Relaxed structures from a DFT study of the aqueous cleavage of the Si-N bond of Si(NH2)3-NHSiH3 (a cluster model of silicon nitride) by acetic acid; 3 further explicit waters

They can include metastable forms and fragments. Learned potentials proposed many of the starting structures.

The reactants' complex (2 C, 20 H, 4 N, 5 O and 2 Si atoms, singlet), relaxed in B3LYP-D4 in a continuum of water:
33
pbc="F F F"
N -2.211 0.296 1.198
Si -0.644 0.905 0.892
N -0.474 0.669 -0.909
N 0.628 -0.022 1.557
N -0.391 2.549 1.251
Si -1.492 3.818 1.69
O 2.18 -2.184 -1.678
C 1.029 -2.678 -1.539
C 0.866 -4.188 -1.538
O -0.026 -1.984 -1.377
O 1.868 2.07 -1.793
O 2.884 0.05 -0.295
O -2.145 -2.524 0.278
H -2.997 0.671 0.665
H -2.489 0.189 2.175
H -1.326 0.913 -1.428
H -0.237 -0.338 -1.15
H 0.985 0.258 2.47
H 0.564 -1.039 1.508
H 0.586 2.85 1.174
H -2.867 3.27 1.644
H -1.38 4.96 0.748
H -1.213 4.331 3.056
H 0.297 1.26 -1.294
H 0.671 -4.514 -0.503
H 1.769 -4.695 -1.903
H -0.004 -4.482 -2.143
H 2.36 1.396 -1.253
H 2.015 2.915 -1.341
H 2.627 -0.736 -0.843
H 2.192 0.074 0.406
H -2.234 -1.61 0.627
H -1.39 -2.45 -0.352

The products' complex (2 C, 20 H, 4 N, 5 O and 2 Si atoms, singlet), relaxed in B3LYP-D4 in a continuum of water:
33
pbc="F F F"
N -0.978 1.092 0.695
Si 0.489 0.214 0.542
N 0.773 0.995 -1.23
N 0.551 -1.391 -0.151
N -1.465 0.149 -3.033
Si -2.635 1.408 -3.257
O 1.86 0.044 3.517
C 0.786 -0.556 3.333
C 0.121 -1.343 4.432
O 0.151 -0.56 2.202
O 4.182 0.616 -0.516
O 1.932 0.926 1.021
O -2.075 -2.028 -0.929
H 4.517 1.507 -0.694
H -1.627 0.905 1.453
H 1.671 0.715 -1.636
H 0.791 2.018 -1.185
H 0.781 -2.15 0.489
H 1.07 -1.522 -1.018
H -1.744 -0.637 -2.432
H -2.009 2.48 -4.07
H -2.994 1.935 -1.917
H -3.896 0.995 -3.936
H -2.043 -2.93 -1.28
H 0.707 -1.304 5.358
H 0.001 -2.389 4.108
H -0.887 -0.939 4.608
H 3.39 0.756 0.057
H -1.024 -0.22 -3.876
H 0.029 0.732 -1.912
H 2.138 0.734 1.969
H -1.424 1.584 -0.073
H -1.14 -1.833 -0.638

An intermediate (2 C, 20 H, 4 N, 5 O and 2 Si atoms, singlet), relaxed in B3LYP-D4 in a continuum of water:
33
pbc="F F F"
N -2.011 -0.267 0.281
Si -0.269 -1.151 0.599
N 0.067 0.331 1.878
N -0.818 -2.534 -0.715
N 1.332 -1.903 0.866
Si 2.756 -1.486 0.015
O -1.748 2.581 0.047
C -0.618 3.114 -0.133
C -0.532 4.618 -0.334
O 0.474 2.46 -0.164
O 0.364 -0.202 -0.719
O -1.101 -2.036 1.846
O 0.299 -0.969 -3.26
H -2.694 -0.473 1.016
H -1.914 0.769 0.219
H -0.73 0.538 2.486
H 0.331 1.208 1.405
H -1.815 -2.769 -0.692
H -0.585 -2.289 -1.685
H 1.437 -2.629 1.573
H 3.869 -2.303 0.586
H 2.735 -1.783 -1.446
H 3.171 -0.061 0.151
H 1.169 -1.354 -3.444
H 0.224 5.045 0.343
H -0.198 4.821 -1.364
H -1.5 5.11 -0.168
H 0.372 -0.622 -2.328
H 0.392 0.775 -0.579
H 0.843 0.068 2.49
H -0.544 -2.657 2.333
H -2.443 -0.55 -0.602
H -0.314 -3.399 -0.502

An intermediate (2 C, 20 H, 4 N, 5 O and 2 Si atoms, singlet), relaxed in B3LYP-D4 in a continuum of water:
33
pbc="F F F"
N -0.111 -2.693 -1.734
Si -0.443 -0.831 -0.892
N 1.031 -1.101 0.042
N -1.986 -1.434 -0.401
N -0.216 -0.159 -2.492
Si -0.689 1.406 -3.029
O -1.355 0.738 2.316
C -0.32 0.796 3.126
C -0.681 0.719 4.583
O 0.842 0.901 2.725
O 1.495 2.351 0.384
O -0.768 0.745 -0.159
O 3.012 0.477 -1.062
H -0.166 -3.451 -1.046
H -0.799 -2.909 -2.461
H 1.05 -0.634 0.95
H 2.313 -0.168 -0.735
H -2.272 -2.406 -0.45
H -2.583 -0.895 0.218
H 0.105 -0.77 -3.24
H 0.093 2.516 -2.423
H -0.462 1.455 -4.499
H -2.126 1.713 -2.788
H 2.819 0.59 -2.005
H 0.216 0.796 5.209
H -1.196 -0.235 4.78
H -1.385 1.528 4.829
H -0.006 1.362 -0.151
H 1.368 1.869 1.228
H 1.372 -2.053 0.166
H -1.089 0.746 1.31
H 0.811 -2.768 -2.173
H 2.125 1.795 -0.127

An intermediate (2 C, 20 H, 4 N, 5 O and 2 Si atoms, singlet), relaxed in B3LYP-D4 in a continuum of water:
33
pbc="F F F"
N -2.001 0.742 -1.683
Si -1.535 -0.489 -0.189
N -1.126 -1.781 1.241
N -3.201 -0.842 -0.021
N -0.775 0.826 0.704
Si -1.626 2.125 1.477
O 1.996 -1.601 -0.425
C 2.356 -1.278 0.756
C 3.682 -0.555 0.909
O 1.655 -1.497 1.778
O 0.832 2.111 -1.4
O -0.524 -1.276 -1.243
O 2.552 0.14 -2.402
H -1.162 1.25 -1.986
H -2.341 0.221 -2.497
H -0.106 -1.791 1.46
H -1.613 -1.571 2.118
H -3.933 -0.434 -0.593
H -3.575 -1.503 0.653
H 0.015 0.508 1.274
H -2.396 1.707 2.68
H -2.584 2.707 0.505
H -0.654 3.164 1.899
H 2.446 -0.539 -1.684
H 4.059 -0.618 1.938
H 4.429 -0.949 0.204
H 3.52 0.507 0.661
H 1.454 1.431 -1.746
H 0.393 1.687 -0.63
H -1.384 -2.737 0.98
H 0.379 -1.514 -0.901
H -2.712 1.448 -1.469
H 3.484 0.401 -2.368

An intermediate (2 C, 20 H, 4 N, 5 O and 2 Si atoms, singlet), relaxed in B3LYP-D4 in a continuum of water:
33
pbc="F F F"
N 0.325 -0.912 -1.788
Si 0.104 -0.763 0.194
N -0.39 -0.498 2.096
N 1.672 -1.58 0.572
N 0.905 0.883 0.141
Si 0.144 2.367 -0.304
O -2.883 -1.236 -1.17
C -2.612 -0.101 -0.742
C -3.577 1.05 -0.873
O -1.492 0.2 -0.162
O 3.286 -1.687 -1.612
O -0.745 -2.272 0.198
O 1.957 1.423 2.711
H 3.911 -0.951 -1.528
H 1.317 -1.02 -2.033
H -1.238 0.066 2.197
H -0.577 -1.398 2.543
H 1.561 -2.534 0.914
H 2.244 -1.084 1.257
H 1.854 0.818 -0.232
H 1.218 3.401 -0.376
H -0.833 2.828 0.713
H -0.529 2.387 -1.634
H -0.02 -0.09 -2.291
H -4.539 0.716 -1.28
H -3.723 1.525 0.108
H -3.138 1.808 -1.54
H 2.735 -1.66 -0.758
H 1.63 1.267 1.783
H 0.345 -0.029 2.637
H -1.584 -2.212 -0.298
H -0.162 -1.724 -2.178
H 2.833 1.01 2.735

An intermediate (2 C, 20 H, 4 N, 5 O and 2 Si atoms, singlet), relaxed in B3LYP-D4 in a continuum of water:
33
pbc="F F F"
N 0.523 -0.702 -1.691
Si 0.26 -0.391 0.198
N 1.13 1.337 0.026
N 1.833 -1.115 0.657
N -0.209 0.175 2.068
Si -1.272 -0.983 2.954
O -2.72 -0.902 -1.032
C -2.419 0.261 -0.725
C -3.385 1.406 -0.88
O -1.258 0.602 -0.243
O 3.855 -0.775 -1.322
O -0.615 -1.85 0.395
O 2.381 1.189 -2.384
H 3.173 -0.973 -0.626
H 1.18 -0.006 -2.139
H 0.466 2.112 0.09
H 1.837 1.495 0.75
H 1.76 -2.089 0.949
H 2.362 -0.628 1.381
H -0.668 1.093 2.04
H -1.52 -0.357 4.278
H -0.554 -2.253 3.158
H -2.555 -1.109 2.244
H -0.347 -0.699 -2.229
H -4.329 1.069 -1.324
H -3.576 1.85 0.11
H -2.93 2.189 -1.506
H 3.431 -0.024 -1.822
H 0.65 0.33 2.61
H 1.63 1.435 -0.906
H -1.455 -1.84 -0.106
H 0.938 -1.628 -1.824
H 2.404 1.779 -3.15

An intermediate (2 C, 20 H, 4 N, 5 O and 2 Si atoms, singlet), relaxed in B3LYP-D4 in a continuum of water:
33
pbc="F F F"
N -2.159 0.723 0.292
Si -0.465 0.247 -0.128
N -0.539 0.959 -1.98
N -0.999 -1.409 -0.666
N -0.051 -0.465 1.722
Si 0.872 0.637 2.793
O 2.455 1.479 -1.022
C 2.38 0.248 -0.856
C 3.582 -0.648 -1.017
O 1.287 -0.369 -0.533
O -2.934 -0.187 2.735
O 0.145 1.78 0.407
O -1.855 -1.524 -3.23
H -2.82 0.538 3.367
H -2.311 1.732 0.283
H 0.374 1.26 -2.331
H -1.143 1.784 -2.013
H -1.775 -1.765 -0.104
H -0.263 -2.112 -0.614
H 0.445 -1.356 1.615
H 2.15 1.016 2.165
H 1.183 -0.148 4.019
H 0.031 1.781 3.188
H -1.237 -2.098 -3.706
H 4.46 -0.079 -1.347
H 3.356 -1.446 -1.74
H 3.797 -1.133 -0.051
H -2.687 0.209 1.833
H -0.946 -0.703 2.173
H -0.918 0.281 -2.653
H 0.994 2 -0.022
H -2.869 0.312 -0.315
H -1.54 -1.544 -2.261

An intermediate (2 C, 20 H, 4 N, 5 O and 2 Si atoms, singlet), relaxed in B3LYP-D4 in a continuum of water:
33
pbc="F F F"
N 1.618 -0.638 -1.939
Si 1.484 -0.472 -0.206
N 2.779 -1.964 0.001
N 2.507 0.545 0.737
N 0.182 1.004 -0.426
Si 0.692 2.626 -0.995
O -1.237 1.287 1.983
C -2.094 0.369 2.083
C -3.198 0.485 3.117
O -2.089 -0.677 1.35
O -0.716 -2.113 -2.761
O 0.366 -1.462 0.521
O -2.383 -0.342 -1.35
H 2.428 -1.118 -2.326
H 1.417 0.165 -2.532
H 2.468 -2.802 -0.5
H 2.873 -2.238 0.984
H 3.344 0.196 1.196
H 2.168 1.377 1.211
H -0.299 1.125 0.503
H 1.64 2.464 -2.116
H 1.322 3.32 0.146
H -0.514 3.357 -1.444
H -0.527 -1.119 0.78
H -3.122 1.416 3.694
H -3.15 -0.377 3.801
H -4.176 0.443 2.611
H -1.395 -1.569 -2.308
H -0.578 0.649 -1.029
H 3.722 -1.749 -0.339
H 0.129 -1.674 -2.495
H -2.385 -0.475 -0.371
H -3.274 -0.039 -1.579
